Relaxed surfaces of Nb2HgZn5 (P4/mmm)

Miller indices refer to the conventional cell with roughly a = 4.0 Å, c = 7.9 Å. A slab's termination, or an adsorbate's site, needn't be the most stable one. Unless it was free, the lattice is the bulk crystal's, which may come from another functional.

A (112) slab (4 Hg, 8 Nb and 20 Zn atoms), relaxed in RPBE with the first 16 atoms held:
32
Lattice="5.7891 0 0 0 9.8339 0 0 0 21.8718" pbc="T T F"
Zn 1.447 2.214 9.73
Zn 4.342 2.214 9.73
Hg 0 4.722 9.766
Nb 2.895 4.722 9.766
Zn 1.447 7.23 9.802
Zn 4.342 7.23 9.802
Nb 0 9.639 9.766
Zn 2.895 9.639 9.766
Zn 1.447 0.51 12.07
Zn 4.342 0.51 12.07
Nb 0 3.018 12.106
Hg 2.895 3.018 12.106
Zn 1.447 5.526 12.142
Zn 4.342 5.526 12.142
Zn 0 7.935 12.106
Nb 2.895 7.935 12.106
Hg 2.895 6.426 7.069
Zn 0 1.552 7.414
Zn 1.411 3.923 7.359
Zn 4.379 3.923 7.359
Nb 0 6.506 7.536
Zn 1.498 8.918 7.458
Zn 4.291 8.918 7.458
Nb 2.895 1.51 7.567
Nb 2.895 1.234 14.336
Nb 0 6.229 14.305
Zn 1.396 8.655 14.414
Zn 4.393 8.655 14.414
Zn 1.484 3.817 14.513
Zn 4.305 3.817 14.513
Zn 2.895 6.188 14.458
Hg 0 1.314 14.802

A (112) slab with C added as an adsorbate (1 C, 4 Hg, 8 Nb and 20 Zn atoms), relaxed in RPBE with the first 16 atoms held:
33
Lattice="5.7891 0 0 0 9.8339 0 0 0 21.8718" pbc="T T F"
Hg 2.895 6.426 5.819
Zn 1.411 3.923 6.109
Zn 4.379 3.923 6.109
Zn 0 1.552 6.164
Zn 1.498 8.918 6.208
Zn 4.291 8.918 6.208
Nb 2.895 1.51 6.317
Nb 0 6.506 6.286
Zn 1.447 2.214 8.48
Zn 4.342 2.214 8.48
Hg 0 4.722 8.516
Nb 2.895 4.722 8.516
Nb 0 9.639 8.516
Zn 2.895 9.639 8.516
Zn 1.447 7.23 8.552
Zn 4.342 7.23 8.552
Zn 1.366 0.582 10.827
Zn 4.423 0.582 10.827
Zn 1.515 5.641 10.753
Zn 4.275 5.641 10.753
Zn 0 7.996 10.828
Hg 2.895 3.045 10.924
Nb 2.895 8.067 10.865
Nb 0 3.191 11.163
Nb 2.895 1.058 13.048
C 0 4.086 13.001
Nb 0 6.044 12.953
Zn 1.441 8.501 13.273
Zn 4.348 8.501 13.273
Zn 2.895 6.213 13.372
Hg 0 1.002 13.82
Zn 1.691 3.412 13.791
Zn 4.098 3.412 13.791

A (112) slab (4 Hg, 8 Nb and 20 Zn atoms), relaxed in RPBE with the first 16 atoms held:
32
Lattice="5.7891 0 0 0 9.8339 0 0 0 21.8718" pbc="T T F"
Hg 2.895 6.426 5.819
Zn 1.411 3.923 6.109
Zn 4.379 3.923 6.109
Zn 0 1.552 6.164
Zn 1.498 8.918 6.208
Zn 4.291 8.918 6.208
Nb 2.895 1.51 6.317
Nb 0 6.506 6.286
Zn 1.447 2.214 8.48
Zn 4.342 2.214 8.48
Hg 0 4.722 8.516
Nb 2.895 4.722 8.516
Nb 0 9.639 8.516
Zn 2.895 9.639 8.516
Zn 1.447 7.23 8.552
Zn 4.342 7.23 8.552
Zn 1.309 0.657 10.746
Zn 4.48 0.657 10.746
Zn 1.575 5.672 10.748
Zn 4.214 5.672 10.748
Hg 2.895 3.012 10.922
Zn 0 7.956 10.882
Nb 2.895 8.242 11.072
Nb 0 3.36 11.22
Nb 2.895 0.758 12.912
Nb 0 5.692 12.86
Zn 2.895 5.846 13.322
Zn 1.333 8.195 13.412
Zn 4.456 8.195 13.412
Zn 1.592 3.368 13.562
Zn 4.197 3.368 13.562
Hg 0 0.913 13.658
